Relaxed surfaces of In2Ga3O7 (P63/mmc)

Miller indices refer to the conventional cell with roughly a = 3.3 Å, c = 29.3 Å. A slab's termination, or an adsorbate's site, needn't be the most stable one. Unless it was free, the lattice is the bulk crystal's, which may come from another functional.

A (0001) slab (6 Ga, 4 In and 14 O atoms), relaxed in r2SCAN:
24
Lattice="3.3103 0 0 -1.6551 2.8668 0 0 0 42.4611" pbc="T T F"
O 1.655 0.956 7.195
Ga 0 1.911 7.571
O 0 1.911 9.483
In 1.655 0.956 10.618
O 0 0 11.652
Ga 0 0 13.645
O 1.655 0.956 13.65
O 0 0 15.642
In 1.655 0.956 16.67
O 0 1.911 17.824
Ga 0 1.911 19.728
O 1.655 0.956 20.108
O 0 1.911 22.353
Ga 1.655 0.956 22.733
O 1.655 0.956 24.638
In 0 1.911 25.791
O 0 0 26.819
Ga 0 0 28.816
O 0 1.911 28.811
O 0 0 30.809
In 0 1.911 31.843
O 1.655 0.956 32.978
Ga 1.655 0.956 34.89
O 0 1.911 35.266
